Relaxed surfaces of Na6SbTaS8 (P-4)

Miller indices refer to the conventional cell with roughly a = 7.1 Å, c = 7.2 Å. A slab's termination, or an adsorbate's site, needn't be the most stable one. Unless it was free, the lattice is the bulk crystal's, which may come from another functional.

A (101) slab (18 Na, 24 S, 3 Sb and 3 Ta atoms), relaxed in r2SCAN+rVV10 with the first 24 atoms held:
48
Lattice="7.0434 0 0 0 10.1229 0 0 0 30.0766" pbc="T T F"
S 1.518 2.724 11.765
S 4.668 7.568 11.944
Na 3.522 4.821 12.12
Na 3.522 0.161 12.509
Na 0 5.222 12.509
Na 0 0.557 12.893
S 1.203 7.938 13.027
S 5.006 2.642 13.316
Na 3.522 7.437 14.654
S 2.375 4.732 14.871
S 2.038 1.046 14.963
Ta 3.522 2.772 15.038
Sb 0 7.833 15.038
S 5.526 9.621 15.095
S 5.84 5.826 15.207
Na 0 3.173 15.427
S 1.518 7.947 16.824
S 4.668 2.667 17.003
Na 3.522 10.043 17.179
Na 0 0.321 17.568
Na 3.522 5.383 17.568
Na 0 5.779 17.952
S 1.203 3.037 18.086
S 5.006 7.864 18.375
S 0.949 2.574 7.93
Na 0.069 9.977 8.002
Na 7.03 5.368 8.051
S 5.346 7.67 8.263
Na 3.391 2.245 9.542
S 2.204 5.971 9.707
S 2.403 9.567 9.747
Ta 3.687 7.684 9.867
Sb 6.981 2.581 10.045
S 5.478 4.362 10.079
S 5.747 0.611 10.313
Na 0.088 8.006 10.503
Na 3.628 2.609 19.567
S 2.273 9.95 19.757
S 2.004 6.294 19.968
Ta 3.458 8.031 20.042
Sb 0.158 2.92 20.212
S 5.883 0.975 20.334
S 5.661 4.686 20.302
Na 6.932 8.35 20.52
S 1.857 2.937 21.866
Na 3.505 5.245 22.014
Na 3.585 0.63 22.078
S 4.453 8.039 22.091

A (110) slab (18 Na, 24 S, 3 Sb and 3 Ta atoms), relaxed in r2SCAN+rVV10 with the first 24 atoms held:
48
Lattice="7.2706 0 0 0 9.9609 0 0 0 29.8414" pbc="T T F"
S 1.292 0.239 11.8
S 4.959 4.758 11.864
Na 3.083 2.49 12.43
Na 6.712 2.49 12.43
Na 0.558 7.471 12.43
Na 4.187 7.471 12.43
S 4.959 0.222 12.997
S 1.292 4.742 13.06
S 5.979 6.841 14.682
S 2.312 8.037 14.699
Na 0 0 14.921
Sb 3.635 0 14.921
Ta 0 4.98 14.921
Na 3.635 4.98 14.921
S 2.312 1.924 15.143
S 5.979 3.12 15.159
S 1.292 5.219 16.781
S 4.959 9.739 16.845
Na 0.558 2.49 17.411
Na 4.187 2.49 17.411
Na 3.083 7.471 17.411
Na 6.712 7.471 17.411
S 4.959 5.203 17.977
S 1.292 9.722 18.041
Na 0.012 2.63 7.918
Na 0.226 7.208 8.016
S 5.596 4.983 8.112
S 1.069 9.896 8.053
S 2.335 3.191 9.539
Sb 3.886 4.936 9.76
Na 3.45 9.776 9.781
S 5.666 1.637 9.909
S 2.508 6.865 9.868
Ta 7.173 9.918 10.011
S 6.072 7.944 10.267
Na 0.206 5.004 10.392
Na 3.813 0.058 19.469
S 2.432 2.908 19.573
Sb 3.538 4.956 19.828
S 6.201 1.876 19.954
S 1.98 6.671 19.984
Na 7.08 4.765 20.1
Ta 0.24 9.955 20.068
S 6.002 8.271 20.318
S 1.891 0.025 21.683
Na 3.857 2.239 21.842
S 4.734 4.917 21.847
Na 3.658 7.627 21.931

A (100) slab (12 Na, 16 S, 2 Sb and 2 Ta atoms), relaxed in r2SCAN+rVV10 with the first 12 atoms held:
32
Lattice="7.0434 0 0 0 7.2706 0 0 0 28.4667" pbc="T T F"
Na 0 0 12.456
Na 3.522 3.083 12.456
Sb 0 3.635 12.456
Na 3.522 6.712 12.456
S 1.518 4.959 13.659
S 5.84 2.312 13.973
S 2.375 1.292 14.493
S 5.006 5.979 14.831
Ta 3.522 0 15.977
Na 0 0.558 15.977
Na 3.522 3.635 15.977
Na 0 4.187 15.977
S 2.5 1.541 7.576
S 5.078 6.023 7.754
Na 0.09 0.54 8.847
Ta 3.603 0.072 8.882
Na 0.013 4.371 9.029
Na 3.575 3.696 9.13
S 2.055 6.016 9.962
S 4.775 1.275 10.442
S 1.212 2.369 10.899
S 5.508 4.966 11.281
S 2.015 5.973 17.09
S 4.668 1.289 17.457
S 1.282 2.318 18.105
S 5.531 4.969 18.423
Na 3.452 6.65 19.374
Na 7.016 7.266 19.416
Na 3.571 3.202 19.624
Sb 0.011 3.608 19.634
S 1.504 5.024 20.751
S 5.86 2.132 20.966

A (001) slab (12 Na, 16 S, 2 Sb and 2 Ta atoms), relaxed in r2SCAN+rVV10 with the first 12 atoms held:
32
Lattice="7.0434 0 0 0 7.0434 0 0 0 28.4215" pbc="T T F"
Na 0 3.522 11.825
Sb 0 0 12.377
Na 3.522 3.522 12.377
Na 3.522 0 12.929
S 1.203 1.518 13.701
S 5.84 5.526 13.701
S 4.668 2.038 14.721
S 2.375 5.006 14.721
Na 0 3.522 15.454
Na 0 0 16.012
Ta 3.522 3.522 16.012
Na 3.522 0 16.571
S 4.755 2.045 7.417
S 2.289 4.999 7.417
Na 0 3.522 8.22
Ta 3.522 3.522 8.62
Na 0 0 8.965
Na 3.522 0 9.144
S 2.033 2.318 9.907
S 5.011 4.725 9.907
S 5.518 1.214 11.07
S 1.526 5.829 11.07
S 2.028 2.363 17.282
S 5.015 4.681 17.282
S 5.519 1.243 18.48
S 1.525 5.8 18.48
Na 0 3.522 19.262
Na 3.522 3.522 19.446
Sb 0 0 19.812
Na 3.522 0 20.181
S 1.288 1.541 21.004
S 5.755 5.502 21.004
